Relaxed structures from a DFT study of Nb on Mo's site at the top of the slip by 1/2[11-1] on (112) in Mo (Im-3m)

They can include metastable forms and reference structures, such as a clean host or a free molecule. Learned potentials proposed many of the starting structures, and made any amorphous part.

A guest at one site (Mo101Nb), relaxed in r2SCAN with the slip held:
102
Lattice="0 -8.9119 0 8.1861 4.4559 0 0.6458 -2.228 22.0509" pbc="T T T"
Mo 0.91 -6.684 0.542
Mo 3.638 -6.684 0.543
Mo 0.91 -2.227 0.543
Mo 3.638 -2.228 0.543
Mo 6.368 -2.228 0.543
Mo 6.367 2.228 0.542
Mo 1.818 -4.456 1.827
Mo 4.547 -4.456 1.828
Mo 7.276 -4.456 1.828
Mo 1.82 0 1.83
Mo 4.549 0 1.829
Mo 7.276 0 1.827
Mo 2.729 -6.686 3.115
Mo 2.729 -2.226 3.115
Mo 5.456 -2.227 3.114
Mo 8.187 -2.229 3.115
Mo 5.456 2.227 3.115
Mo 8.187 2.228 3.114
Mo 0.909 -8.912 4.401
Mo 0.91 -4.456 4.399
Mo 3.636 -4.456 4.396
Mo 6.369 -4.457 4.4
Mo 3.637 0 4.409
Mo 6.368 0 4.403
Mo 1.819 -6.685 5.686
Mo 4.549 -6.683 5.687
Mo 1.819 -2.227 5.686
Mo 4.55 -2.229 5.686
Mo 7.274 -2.232 5.681
Mo 7.276 2.233 5.682
Mo 2.728 -4.456 6.946
Mo 5.44 -4.456 6.945
Mo 8.183 -4.456 6.966
Mo 2.735 -0.001 6.961
Mo 5.469 0 6.959
Mo 8.188 0 6.954
Mo 0.904 -6.677 8.241
Mo 3.643 -6.688 8.246
Mo 0.903 -2.236 8.243
Mo 3.643 -2.223 8.247
Mo 6.369 -2.236 8.243
Mo 6.368 2.236 8.243
Mo 1.817 -4.455 9.509
Mo 4.519 -4.456 9.524
Mo 7.182 -4.456 9.523
Mo 4.637 0.002 9.53
Mo 7.314 -0.002 9.536
Nb 1.819 -8.913 9.587
Mo 4.276 -6.692 11.034
Mo 4.275 -2.218 11.034
Mo 7.021 -2.225 11.036
Mo 7.021 2.224 11.035
Mo 1.555 -6.612 11.061
Mo 1.556 -2.3 11.063
Mo 2.475 -4.456 12.323
Mo 5.195 -4.456 12.314
Mo 7.939 -4.456 12.309
Mo 5.192 0 12.321
Mo 7.902 0 12.34
Mo 2.459 -8.911 12.358
Mo 0.643 -6.678 13.618
Mo 3.379 -6.682 13.618
Mo 6.102 -6.679 13.606
Mo 0.642 -2.233 13.619
Mo 3.379 -2.23 13.617
Mo 6.102 -2.233 13.606
Mo 1.557 -8.912 14.881
Mo 1.553 -4.456 14.887
Mo 4.284 -4.456 14.881
Mo 7.013 -4.455 14.878
Mo 4.289 0 14.884
Mo 7.008 0 14.885
Mo 2.465 -6.685 16.17
Mo 5.195 -6.683 16.168
Mo 2.465 -2.226 16.17
Mo 5.194 -2.229 16.168
Mo 7.922 -2.229 16.167
Mo 7.921 2.229 16.167
Mo 0.645 -8.912 17.456
Mo 3.374 -8.912 17.453
Mo 0.645 -4.456 17.455
Mo 3.375 -4.456 17.455
Mo 6.104 -4.456 17.453
Mo 6.103 0 17.455
Mo 1.555 -6.684 18.741
Mo 4.285 -6.682 18.741
Mo 7.013 -6.684 18.741
Mo 1.555 -2.229 18.741
Mo 4.284 -2.229 18.741
Mo 7.013 -2.228 18.742
Mo 2.465 -8.911 20.026
Mo 2.465 -4.456 20.026
Mo 5.194 -4.456 20.026
Mo 7.922 -4.456 20.025
Mo 5.193 0 20.026
Mo 7.922 -0.001 20.027
Mo 0.646 -6.684 21.31
Mo 3.374 -6.683 21.31
Mo 6.103 -6.684 21.31
Mo 0.646 -2.228 21.31
Mo 3.375 -2.228 21.31
Mo 6.103 -2.229 21.309

A guest at one site (Mo101Nb), relaxed in r2SCAN with the slip held:
102
Lattice="0 -8.9119 0 8.1861 4.4559 0 0.6458 -2.228 22.0509" pbc="T T T"
Mo 0.909 -6.684 0.544
Mo 3.64 -6.684 0.54
Mo 0.909 -2.228 0.542
Mo 3.639 -2.228 0.542
Mo 6.365 -2.228 0.541
Mo 6.367 2.228 0.542
Mo 1.82 -4.457 1.828
Mo 4.546 -4.457 1.828
Mo 7.277 -4.456 1.827
Mo 1.82 0.001 1.828
Mo 4.546 0.001 1.828
Mo 7.277 0 1.827
Mo 2.726 -6.684 3.12
Mo 2.729 -2.228 3.113
Mo 5.46 -2.228 3.113
Mo 8.184 -2.228 3.11
Mo 5.459 2.228 3.116
Mo 8.187 2.228 3.114
Mo 0.91 -8.914 4.4
Mo 0.909 -4.454 4.4
Mo 3.641 -4.453 4.4
Mo 6.364 -4.455 4.398
Mo 3.641 -0.003 4.4
Mo 6.364 -0.001 4.398
Mo 1.825 -6.684 5.67
Mo 4.548 -6.684 5.689
Mo 1.822 -2.228 5.683
Mo 4.543 -2.228 5.684
Mo 7.273 -2.228 5.689
Mo 7.276 2.228 5.689
Mo 2.732 -4.456 6.961
Mo 5.458 -4.458 6.958
Mo 8.182 -4.467 6.951
Mo 2.732 0.001 6.961
Mo 5.458 0.002 6.957
Mo 8.182 0.011 6.95
Mo 0.914 -2.228 8.245
Mo 3.651 -2.228 8.239
Mo 6.338 -2.228 8.247
Mo 6.373 2.228 8.248
Nb 0.894 -6.683 8.284
Mo 3.66 -6.684 8.256
Mo 4.555 -4.46 9.534
Mo 7.273 -4.474 9.541
Mo 4.554 0.004 9.533
Mo 7.271 0.018 9.54
Mo 1.819 -8.952 9.551
Mo 1.816 -4.416 9.551
Mo 4.292 -6.684 11.046
Mo 4.27 -2.228 11.031
Mo 7.025 -2.229 11.031
Mo 1.571 -6.684 11.066
Mo 1.546 -2.227 11.051
Mo 7 2.229 11.05
Mo 2.466 -8.911 12.332
Mo 2.467 -4.457 12.332
Mo 5.193 -4.452 12.319
Mo 7.92 -4.453 12.322
Mo 5.194 -0.004 12.319
Mo 7.921 -0.003 12.32
Mo 0.646 -6.684 13.612
Mo 3.38 -6.684 13.615
Mo 6.104 -6.684 13.613
Mo 0.644 -2.228 13.614
Mo 3.372 -2.228 13.609
Mo 6.102 -2.228 13.604
Mo 1.555 -8.911 14.882
Mo 1.555 -4.457 14.881
Mo 4.286 -4.455 14.882
Mo 7.012 -4.455 14.88
Mo 4.285 -0.001 14.881
Mo 7.011 -0.001 14.88
Mo 2.465 -6.684 16.167
Mo 5.194 -6.684 16.168
Mo 2.465 -2.228 16.167
Mo 5.193 -2.228 16.165
Mo 7.922 -2.228 16.164
Mo 7.923 2.228 16.166
Mo 0.645 -8.912 17.453
Mo 3.375 -8.913 17.454
Mo 0.646 -4.456 17.454
Mo 3.374 -4.455 17.453
Mo 6.104 -4.455 17.453
Mo 6.104 -0.001 17.453
Mo 1.556 -6.684 18.739
Mo 4.285 -6.684 18.74
Mo 7.012 -6.684 18.74
Mo 1.555 -2.228 18.739
Mo 4.284 -2.228 18.74
Mo 7.012 -2.228 18.74
Mo 2.465 -8.912 20.024
Mo 2.465 -4.456 20.025
Mo 5.193 -4.456 20.025
Mo 7.923 -4.456 20.025
Mo 5.193 0 20.025
Mo 7.922 0 20.025
Mo 0.646 -6.684 21.309
Mo 3.374 -6.684 21.309
Mo 6.104 -6.683 21.308
Mo 0.646 -2.228 21.309
Mo 3.374 -2.228 21.308
Mo 6.104 -2.228 21.308

A guest at one site (Mo101Nb), relaxed in r2SCAN with the slip held:
102
Lattice="0 -8.9119 0 8.1861 4.4559 0 0.6458 -2.228 22.0509" pbc="T T T"
Mo 0.91 -6.684 0.541
Mo 3.639 -6.684 0.542
Mo 0.91 -2.228 0.541
Mo 3.639 -2.227 0.542
Mo 6.366 -2.228 0.541
Mo 6.366 2.228 0.54
Mo 1.82 -4.456 1.828
Mo 4.548 -4.456 1.827
Mo 7.276 -4.456 1.824
Mo 1.817 0 1.824
Mo 4.547 0 1.831
Mo 7.278 0 1.83
Mo 2.728 -6.681 3.114
Mo 2.728 -2.231 3.114
Mo 5.46 -2.23 3.115
Mo 8.184 -2.228 3.111
Mo 5.46 2.23 3.114
Mo 8.184 2.229 3.111
Mo 0.903 -8.912 4.397
Mo 0.909 -4.456 4.407
Mo 3.641 -4.456 4.401
Mo 6.366 -4.456 4.397
Mo 3.642 0 4.387
Mo 6.368 0 4.402
Mo 1.814 -6.668 5.68
Mo 4.553 -6.677 5.689
Mo 1.814 -2.244 5.681
Mo 4.553 -2.234 5.688
Mo 7.277 -2.227 5.689
Mo 7.277 2.227 5.689
Mo 2.728 -4.456 6.965
Mo 5.464 -4.456 6.958
Mo 8.169 -4.456 6.961
Nb 2.73 0 6.969
Mo 5.475 0 6.964
Mo 8.178 0 6.963
Mo 0.903 -6.678 8.26
Mo 3.644 -6.666 8.263
Mo 0.902 -2.234 8.26
Mo 3.644 -2.245 8.265
Mo 6.368 -2.227 8.255
Mo 6.368 2.228 8.255
Mo 1.804 -4.457 9.539
Mo 4.559 -4.456 9.528
Mo 7.276 -4.456 9.534
Mo 4.556 0.001 9.545
Mo 7.282 0 9.542
Mo 1.811 -8.913 9.561
Mo 1.559 -6.673 11.047
Mo 4.28 -6.686 11.046
Mo 1.56 -2.24 11.047
Mo 4.28 -2.226 11.046
Mo 7.013 -2.227 11.04
Mo 7.012 2.228 11.04
Mo 2.465 -8.912 12.328
Mo 2.465 -4.456 12.326
Mo 5.191 -4.456 12.316
Mo 7.923 -4.456 12.315
Mo 5.196 0 12.322
Mo 7.921 0 12.324
Mo 0.645 -6.684 13.61
Mo 3.376 -6.684 13.611
Mo 6.103 -6.683 13.609
Mo 0.645 -2.228 13.61
Mo 3.375 -2.228 13.611
Mo 6.103 -2.229 13.608
Mo 1.555 -8.912 14.879
Mo 1.555 -4.456 14.88
Mo 4.285 -4.456 14.88
Mo 7.012 -4.456 14.877
Mo 4.285 0 14.88
Mo 7.013 0 14.88
Mo 2.465 -6.684 16.165
Mo 5.194 -6.683 16.165
Mo 2.465 -2.228 16.165
Mo 5.194 -2.228 16.166
Mo 7.923 -2.228 16.165
Mo 7.922 2.228 16.165
Mo 0.645 -8.912 17.452
Mo 3.375 -8.912 17.452
Mo 0.645 -4.456 17.452
Mo 3.374 -4.456 17.452
Mo 6.104 -4.456 17.452
Mo 6.103 0 17.452
Mo 1.555 -6.684 18.739
Mo 4.285 -6.684 18.739
Mo 7.012 -6.684 18.738
Mo 1.555 -2.228 18.739
Mo 4.284 -2.228 18.738
Mo 7.012 -2.228 18.739
Mo 2.465 -8.912 20.024
Mo 2.465 -4.456 20.024
Mo 5.193 -4.456 20.024
Mo 7.922 -4.456 20.023
Mo 5.193 0 20.024
Mo 7.923 0 20.024
Mo 0.646 -6.684 21.308
Mo 3.374 -6.684 21.308
Mo 6.103 -6.684 21.307
Mo 0.645 -2.228 21.307
Mo 3.374 -2.228 21.309
Mo 6.104 -2.228 21.307

A guest at one site (Mo101Nb), relaxed in r2SCAN with the slip held:
102
Lattice="0 -8.9119 0 8.1861 4.4559 0 0.6458 -2.228 22.0509" pbc="T T T"
Nb 0.91 -6.684 0.544
Mo 3.657 -6.684 0.546
Mo 0.91 -2.228 0.544
Mo 3.645 -2.228 0.541
Mo 6.348 -2.228 0.543
Mo 6.36 2.228 0.548
Mo 4.548 -4.456 1.836
Mo 7.271 -4.461 1.836
Mo 1.825 -4.439 1.842
Mo 1.825 -0.017 1.842
Mo 4.547 0 1.836
Mo 7.271 0.005 1.836
Mo 2.734 -6.684 3.129
Mo 2.73 -2.228 3.12
Mo 5.456 -2.228 3.124
Mo 8.183 -2.228 3.139
Mo 5.459 2.228 3.128
Mo 8.183 2.228 3.125
Mo 0.91 -8.914 4.413
Mo 0.91 -4.453 4.413
Mo 3.64 -4.457 4.415
Mo 6.365 -4.458 4.413
Mo 3.64 0.001 4.415
Mo 6.365 0.002 4.413
Mo 1.82 -6.684 5.701
Mo 4.548 -6.684 5.701
Mo 1.819 -2.228 5.697
Mo 4.547 -2.228 5.697
Mo 7.277 -2.228 5.695
Mo 7.276 2.228 5.699
Mo 2.728 -4.456 6.969
Mo 5.458 -4.455 6.969
Mo 8.186 -4.456 6.968
Mo 2.728 0 6.969
Mo 5.458 0 6.969
Mo 8.186 0 6.968
Mo 0.909 -6.684 8.255
Mo 3.639 -6.684 8.257
Mo 0.909 -2.228 8.256
Mo 3.639 -2.228 8.257
Mo 6.367 -2.228 8.257
Mo 6.367 2.228 8.256
Mo 1.819 -8.912 9.536
Mo 1.819 -4.456 9.536
Mo 4.548 -4.456 9.536
Mo 7.277 -4.456 9.536
Mo 4.548 0.001 9.536
Mo 7.277 -0.001 9.536
Mo 1.555 -6.684 11.037
Mo 4.284 -6.684 11.038
Mo 1.556 -2.228 11.037
Mo 4.284 -2.228 11.038
Mo 7.013 -2.228 11.038
Mo 7.013 2.228 11.037
Mo 2.464 -8.912 12.316
Mo 2.465 -4.456 12.317
Mo 5.193 -4.456 12.316
Mo 7.923 -4.456 12.317
Mo 5.194 0 12.317
Mo 7.923 0 12.317
Mo 0.646 -6.684 13.604
Mo 3.374 -6.684 13.604
Mo 6.103 -6.684 13.603
Mo 0.646 -2.228 13.604
Mo 3.374 -2.228 13.604
Mo 6.103 -2.228 13.604
Mo 1.556 -8.912 14.874
Mo 1.555 -4.456 14.874
Mo 4.284 -4.456 14.873
Mo 7.012 -4.456 14.873
Mo 4.285 0 14.873
Mo 7.012 0 14.874
Mo 2.465 -6.684 16.16
Mo 5.193 -6.684 16.159
Mo 2.465 -2.228 16.16
Mo 5.193 -2.228 16.159
Mo 7.923 -2.228 16.159
Mo 7.923 2.228 16.159
Mo 0.645 -8.912 17.443
Mo 3.374 -8.912 17.45
Mo 0.646 -4.456 17.448
Mo 3.375 -4.456 17.446
Mo 6.103 -4.456 17.444
Mo 6.104 0 17.449
Mo 1.555 -6.682 18.733
Mo 4.286 -6.682 18.733
Mo 7.011 -6.683 18.731
Mo 1.555 -2.23 18.733
Mo 4.286 -2.23 18.733
Mo 7.011 -2.229 18.731
Mo 2.469 -8.912 20.004
Mo 2.467 -4.456 20.02
Mo 5.193 -4.456 20.016
Mo 7.917 -4.456 20.015
Mo 5.195 0 20.021
Mo 7.921 0 20.025
Mo 0.639 -6.668 21.3
Mo 3.381 -6.679 21.305
Mo 6.103 -6.684 21.306
Mo 0.64 -2.244 21.3
Mo 3.381 -2.233 21.305
Mo 6.103 -2.228 21.306

A guest at one site (Mo101Nb), relaxed in r2SCAN with the slip held:
102
Lattice="0 -8.9119 0 8.1861 4.4559 0 0.6458 -2.228 22.0509" pbc="T T T"
Mo 3.638 -6.684 0.549
Mo 3.638 -2.228 0.549
Mo 6.361 -2.233 0.55
Mo 6.361 2.233 0.55
Mo 0.916 -6.7 0.555
Mo 0.916 -2.212 0.554
Mo 1.825 -4.456 1.841
Mo 4.549 -4.456 1.84
Mo 7.274 -4.456 1.837
Mo 1.82 0 1.832
Mo 4.546 0 1.836
Mo 7.273 0 1.851
Mo 2.731 -6.683 3.127
Mo 2.731 -2.229 3.127
Mo 5.455 -2.23 3.125
Mo 8.186 -2.23 3.125
Mo 5.455 2.23 3.125
Mo 8.186 2.23 3.125
Mo 0.909 -8.912 4.41
Mo 0.911 -4.456 4.415
Mo 3.639 -4.456 4.414
Mo 6.366 -4.456 4.412
Mo 3.637 0 4.41
Mo 6.367 0 4.409
Mo 1.819 -6.684 5.698
Mo 4.548 -6.684 5.698
Mo 1.819 -2.228 5.698
Mo 4.549 -2.228 5.698
Mo 7.276 -2.228 5.697
Mo 7.276 2.228 5.697
Mo 2.729 -4.456 6.968
Mo 5.457 -4.456 6.968
Mo 8.186 -4.456 6.967
Mo 2.729 0 6.968
Mo 5.457 0 6.968
Mo 8.186 0 6.967
Mo 0.909 -6.684 8.255
Mo 3.638 -6.684 8.256
Mo 0.909 -2.228 8.255
Mo 3.639 -2.228 8.256
Mo 6.367 -2.228 8.255
Mo 6.367 2.228 8.255
Mo 1.818 -8.912 9.534
Mo 1.819 -4.456 9.534
Mo 4.549 -4.456 9.534
Mo 7.276 -4.456 9.534
Mo 4.548 0 9.535
Mo 7.277 0 9.535
Mo 1.555 -6.684 11.035
Mo 4.284 -6.684 11.035
Mo 1.555 -2.228 11.036
Mo 4.283 -2.228 11.036
Mo 7.013 -2.228 11.036
Mo 7.013 2.228 11.036
Mo 2.465 -8.911 12.315
Mo 2.465 -4.456 12.315
Mo 5.193 -4.456 12.314
Mo 7.922 -4.456 12.315
Mo 5.194 0 12.315
Mo 7.923 0 12.315
Mo 0.646 -6.684 13.603
Mo 3.375 -6.684 13.602
Mo 6.103 -6.684 13.603
Mo 0.646 -2.228 13.603
Mo 3.374 -2.228 13.603
Mo 6.103 -2.228 13.602
Mo 1.556 -8.911 14.873
Mo 1.556 -4.456 14.873
Mo 4.283 -4.456 14.872
Mo 7.013 -4.456 14.872
Mo 4.284 0 14.872
Mo 7.013 0 14.872
Mo 2.465 -6.684 16.162
Mo 5.195 -6.684 16.16
Mo 2.465 -2.228 16.158
Mo 5.193 -2.228 16.156
Mo 7.921 -2.228 16.155
Mo 7.923 2.228 16.16
Mo 0.646 -8.914 17.445
Mo 3.377 -8.914 17.445
Mo 0.646 -4.454 17.445
Mo 3.377 -4.454 17.445
Mo 6.101 -4.455 17.443
Mo 6.101 -0.001 17.443
Mo 1.559 -6.684 18.719
Mo 4.286 -6.684 18.734
Mo 7.012 -6.684 18.739
Mo 1.558 -2.228 18.733
Mo 4.283 -2.228 18.73
Mo 7.007 -2.228 18.729
Mo 2.471 -8.917 20.02
Mo 2.471 -4.451 20.021
Mo 5.194 -4.456 20.021
Mo 7.916 -4.472 20.016
Mo 5.194 0 20.021
Mo 7.916 0.016 20.016
Nb 0.646 -6.684 21.311
Mo 3.393 -6.684 21.311
Mo 6.096 -6.684 21.314
Mo 0.646 -2.228 21.311
Mo 3.381 -2.228 21.307
Mo 6.085 -2.228 21.31
